Relaxed structures: Pmmm KAuO2(011) on P21/m HfSe3(001)

3 cells of KAuO2(011) on 3 of HfSe3(001), with [01-1] along [1-10]; the film is strained by +1.4% and −3.9% in the plane and +1.8% along its normal. The learned potential PET-MAD placed the film on the substrate, for up to three pairs of terminations. DFT then relaxed up to 6 Å on each side of the interface, with the rest of the substrate held and the rest of the film rigid, and the same atoms of each slab alone.

The interface (24 Au, 18 Hf, 24 K, 48 O and 54 Se atoms), relaxed in r2SCAN+rVV10:
168
Lattice="3.723 5.3766 0 -7.4461 5.3766 0 0 0 64" pbc="T T F"
Se -2.799 2.143 6.836
Se 0.925 2.143 6.836
Se -6.514 5.163 6.814
Se -2.791 5.163 6.814
Se 0.932 5.163 6.814
Se -2.799 7.519 6.836
Hf -0.933 0.96 8.436
Hf -4.657 6.336 8.436
Hf -0.933 6.336 8.436
Se -4.654 3.65 9.426
Se -0.93 3.65 9.426
Se -4.654 9.026 9.426
Se -6.516 6.333 10.406
Se -2.793 6.333 10.406
Se 0.93 6.333 10.406
Hf -2.792 3.645 11.393
Hf 0.931 3.645 11.393
Hf -2.792 9.022 11.393
Se -0.931 2.452 12.99
Se -4.654 4.816 13.023
Se -0.931 4.816 13.023
Se 2.792 4.816 13.023
Se -4.654 7.828 12.99
Se -0.931 7.828 12.99
Se -6.515 6.39 16.233
Se -2.792 6.39 16.233
Se 0.931 6.39 16.233
Se -2.792 3.378 16.265
Se 0.931 3.378 16.265
Se -2.792 8.754 16.265
Hf -0.931 2.184 17.863
Hf -4.654 7.561 17.863
Hf -0.931 7.561 17.863
Se -4.654 4.875 18.842
Se -0.931 4.875 18.842
Se 2.792 4.875 18.842
Se -2.792 2.185 19.829
Se 0.931 2.185 19.829
Se -2.792 7.561 19.829
Hf -6.515 4.876 20.808
Hf -2.792 4.876 20.808
Hf 0.931 4.876 20.808
Se -4.654 3.683 22.406
Se -0.931 3.683 22.406
Se -4.654 6.047 22.438
Se -0.931 6.047 22.438
Se 2.792 6.047 22.438
Se -4.654 9.059 22.406
Se -2.792 2.244 25.648
Se 0.931 2.244 25.648
Se -2.792 7.621 25.648
Se -2.792 4.609 25.68
Se 0.931 4.609 25.68
Se -2.792 9.985 25.68
Hf -4.654 3.415 27.278
Hf -0.931 3.415 27.278
Hf -4.654 8.792 27.278
Se -4.65 6.108 28.245
Se -0.937 0.719 28.255
Se -0.923 6.109 28.262
Se -2.792 3.412 29.245
Se 0.934 3.415 29.247
Se -2.794 8.79 29.246
Hf -6.513 6.102 30.21
Hf -2.793 6.102 30.218
Hf 0.934 6.104 30.235
Se -0.912 1.916 31.792
Se -4.672 4.908 31.771
Se -0.945 4.912 31.833
Se -4.631 7.269 31.824
Se 2.788 4.929 31.882
Se -0.921 7.287 31.888
O -0.96 3.306 34.71
O -3.443 5.096 34.669
O -5.942 6.882 34.668
Au -2.885 3.255 35.239
K 1.446 4.109 35.183
Au -5.367 5.046 35.233
K -3.517 7.691 35.216
Au -0.406 1.459 35.256
K -1.041 5.899 35.271
O 1.385 6.778 35.832
O -1.094 8.569 35.812
O -3.572 10.35 35.817
O -4.981 8.251 37.537
O -0.012 4.673 37.554
O -2.495 6.465 37.552
K 2.442 5.563 38.232
K -0.035 7.363 38.24
K -2.521 9.152 38.231
Au 0.585 2.881 38.257
Au -1.896 4.676 38.266
Au -4.38 6.465 38.258
O -1.298 2.884 38.974
O -3.782 4.677 38.973
O -6.266 6.464 38.963
O 0.935 6.086 40.551
O -1.548 7.878 40.551
O -4.029 9.671 40.551
K -0.322 1.614 41.286
K -2.804 3.406 41.286
Au 1.541 4.302 41.287
K -5.286 5.199 41.286
Au -0.941 6.094 41.287
Au -3.423 7.886 41.287
O -0.335 4.308 42.022
O -2.817 6.101 42.022
O -5.299 7.893 42.022
O -1.788 2.154 43.614
O -4.27 3.947 43.614
O -6.752 5.739 43.614
K 0.679 3.059 44.349
K -1.803 4.851 44.349
Au 2.541 5.746 44.35
K -4.285 6.643 44.349
Au 0.059 7.539 44.35
Au -2.423 9.331 44.35
O 0.666 5.753 45.085
O -1.816 7.545 45.085
O -4.298 9.338 45.085
O -0.788 3.599 46.677
O -3.27 5.391 46.677
O -5.752 7.184 46.677
Au -0.181 1.815 47.413
Au -2.663 3.607 47.413
K 1.679 4.504 47.412
Au -5.145 5.399 47.413
K -0.803 6.296 47.412
K -3.285 8.088 47.412
O -2.057 1.821 48.148
O -4.539 3.614 48.148
O -7.021 5.406 48.148
O 0.213 5.044 49.74
O -2.269 6.836 49.74
O -4.751 8.628 49.74
Au 0.819 3.259 50.476
Au -1.663 5.052 50.476
K 2.68 5.948 50.475
Au -4.145 6.844 50.476
K 0.198 7.741 50.475
K -2.284 9.533 50.475
O -1.056 3.266 51.211
O -3.538 5.058 51.211
O -6.02 6.851 51.211
O 1.195 6.475 52.784
O -1.287 8.268 52.784
O -3.769 10.06 52.784
K -0.075 1.992 53.549
K -2.557 3.784 53.549
Au 1.789 4.68 53.481
K -5.039 5.576 53.549
Au -0.693 6.472 53.481
Au -3.175 8.265 53.481
O -0.092 4.685 54.196
O -2.574 6.477 54.196
O -5.056 8.27 54.196
O -1.462 2.64 56.04
O -3.944 4.432 56.04
O -6.426 6.224 56.04
K 0.983 3.532 56.515
K -1.499 5.324 56.515
K -3.981 7.117 56.515
Au -0.909 0.785 56.63
Au -3.391 2.577 56.63
Au -5.873 4.37 56.63
O 0.889 6.105 57.187
O -1.593 7.897 57.187
O -4.075 9.69 57.187

The strained slab of Pmmm KAuO2(011) alone (24 Au, 24 K and 48 O atoms), relaxed in r2SCAN+rVV10:
96
Lattice="3.723 5.3766 0 -7.4461 5.3766 0 0 0 35.84" pbc="T T F"
O -0.978 3.259 6.648
O -3.46 5.051 6.649
O -5.942 6.843 6.648
Au -0.413 1.421 7.22
Au -2.895 3.213 7.22
Au -5.377 5.005 7.22
K 1.422 4.051 7.266
K -1.061 5.843 7.271
K -3.542 7.635 7.27
O 1.38 6.733 7.807
O -1.102 8.526 7.807
O -3.584 10.318 7.806
O -0.013 4.663 9.592
O -2.495 6.455 9.593
O -4.977 8.247 9.592
Au 0.587 2.876 10.307
Au -1.895 4.668 10.307
K 2.452 5.565 10.252
Au -4.377 6.46 10.307
K -0.03 7.357 10.253
K -2.512 9.149 10.253
O -1.296 2.878 11.018
O -3.778 4.671 11.018
O -6.26 6.463 11.018
O 0.955 6.091 12.598
O -1.527 7.883 12.598
O -4.009 9.675 12.598
K -0.301 1.619 13.332
K -2.783 3.411 13.332
Au 1.561 4.306 13.333
K -5.265 5.203 13.332
Au -0.921 6.099 13.333
Au -3.403 7.891 13.333
O -0.314 4.313 14.068
O -2.796 6.105 14.068
O -5.278 7.897 14.068
O -1.768 2.159 15.66
O -4.25 3.951 15.66
O -6.732 5.743 15.66
K 0.699 3.064 16.395
K -1.783 4.856 16.395
Au 2.562 5.751 16.396
K -4.265 6.648 16.395
Au 0.08 7.543 16.396
Au -2.402 9.335 16.396
O 0.686 5.758 17.131
O -1.796 7.55 17.131
O -4.278 9.342 17.131
O -0.767 3.604 18.723
O -3.249 5.396 18.723
O -5.731 7.188 18.723
Au -0.161 1.819 19.459
Au -2.643 3.611 19.459
K 1.699 4.508 19.458
Au -5.125 5.404 19.459
K -0.783 6.301 19.458
K -3.265 8.093 19.458
O -2.037 1.826 20.194
O -4.519 3.618 20.194
O -7.001 5.41 20.194
O 0.233 5.049 21.786
O -2.249 6.841 21.786
O -4.731 8.633 21.786
Au 0.84 3.264 22.522
Au -1.643 5.056 22.522
K 2.7 5.953 22.521
Au -4.125 6.848 22.522
K 0.218 7.745 22.521
K -2.264 9.537 22.521
O -1.036 3.271 23.257
O -3.518 5.063 23.257
O -6 6.855 23.257
O 1.215 6.48 24.831
O -1.267 8.272 24.831
O -3.749 10.065 24.831
Au 1.809 4.685 25.527
Au -0.673 6.477 25.527
Au -3.155 8.269 25.527
K -0.054 1.996 25.595
K -2.537 3.788 25.595
K -5.019 5.58 25.595
O -0.072 4.69 26.242
O -2.554 6.482 26.242
O -5.036 8.274 26.242
O -1.442 2.644 28.086
O -3.924 4.436 28.086
O -6.406 6.229 28.086
K 1.003 3.537 28.562
K -1.479 5.329 28.562
K -3.961 7.121 28.562
Au -0.889 0.79 28.676
Au -3.371 2.582 28.676
Au -5.853 4.374 28.676
O 0.909 6.11 29.234
O -1.573 7.902 29.234
O -4.054 9.694 29.234
